Relaxed surfaces of SnPbCa2Te4 (P4/mmm)

Miller indices refer to the conventional cell with roughly a = 6.4 Å, c = 6.4 Å. A slab's termination, or an adsorbate's site, needn't be the most stable one. Unless it was free, the lattice is the bulk crystal's, which may come from another functional.

A (001) slab (4 Ca, 2 Pb, 2 Sn and 8 Te atoms), relaxed in r2SCAN+rVV10 with the first 8 atoms held:
16
Lattice="6.3887 0 0 0 6.3887 0 0 0 24.6139" pbc="T T F"
Te 0 0 10.708
Ca 3.194 0 10.708
Ca 0 3.194 10.708
Te 3.194 3.194 10.708
Sn 0 0 13.906
Te 3.194 0 13.906
Te 0 3.194 13.906
Pb 3.194 3.194 13.906
Te 3.194 0 7.595
Te 0 3.194 7.595
Pb 3.194 3.194 7.622
Sn 0 0 7.717
Ca 3.194 0 16.967
Ca 0 3.194 16.967
Te 0 0 17.089
Te 3.194 3.194 17.217

A (110) slab (6 Ca, 3 Pb, 3 Sn and 12 Te atoms), relaxed in r2SCAN+rVV10:
24
Lattice="6.396 0 0 0 9.035 0 0 0 28.5724" pbc="T T F"
Te 0 2.339 7.406
Ca 3.198 2.275 7.857
Pb 0 0.17 9.689
Sn 0 4.295 9.705
Te 3.198 4.529 9.804
Te 3.198 8.995 9.765
Te 0 2.283 11.908
Ca 3.198 2.243 12.003
Ca 3.198 6.774 12.017
Te 0 6.815 12.051
Te 3.198 4.503 14.286
Pb 0 4.646 14.286
Sn 0 8.807 14.286
Te 3.198 9.023 14.286
Te 0 6.815 16.522
Ca 3.198 2.243 16.569
Ca 3.198 6.774 16.556
Te 0 2.283 16.665
Te 3.198 4.529 18.768
Te 3.198 8.995 18.808
Pb 0 0.17 18.883
Sn 0 4.295 18.867
Ca 3.198 2.275 20.716
Te 0 2.339 21.166

A (100) slab (4 Ca, 2 Pb, 2 Sn and 8 Te atoms), relaxed in r2SCAN+rVV10 with the first 8 atoms held:
16
Lattice="6.396 0 0 0 6.3887 0 0 0 24.603" pbc="T T F"
Te 0 0 10.704
Ca 3.198 0 10.704
Pb 0 3.194 10.704
Te 3.198 3.194 10.704
Sn 0 0 13.899
Te 3.198 0 13.899
Te 0 3.194 13.899
Ca 3.198 3.194 13.899
Te 3.198 0 7.546
Te 0 3.194 7.55
Ca 3.198 3.194 7.632
Sn 0 0 7.74
Pb 0 3.194 16.924
Te 0 0 16.976
Ca 3.198 0 16.952
Te 3.198 3.194 17.104

A (102) slab (8 Ca, 4 Pb, 4 Sn and 16 Te atoms), relaxed in r2SCAN+rVV10 with the first 16 atoms held:
32
Lattice="6.3887 0 0 0 14.2888 0 0 0 27.8887" pbc="T T F"
Sn 0 2.863 11.8
Te 3.194 2.863 11.8
Te 0 10.007 11.8
Ca 3.194 10.007 11.8
Te 0 0.007 13.229
Pb 3.194 0.007 13.229
Ca 0 7.151 13.229
Te 3.194 7.151 13.229
Te 0 4.294 14.659
Ca 3.194 4.294 14.659
Sn 0 11.439 14.659
Te 3.194 11.439 14.659
Ca 0 1.438 16.089
Te 3.194 1.438 16.089
Te 0 8.582 16.089
Pb 3.194 8.582 16.089
Te 0 11.397 7.619
Pb 3.194 11.303 7.761
Te 3.194 8.588 8.985
Sn 0 8.836 9.018
Te 3.194 12.858 10.338
Ca 0 12.75 10.389
Te 0 5.588 10.495
Pb 3.194 5.688 10.519
Ca 3.194 12.897 17.33
Te 0 12.921 17.495
Te 3.194 5.724 17.555
Sn 0 6.039 17.665
Ca 0 10.083 18.793
Te 3.194 10.246 18.988
Ca 3.194 7.419 20.02
Te 0 7.367 20.368
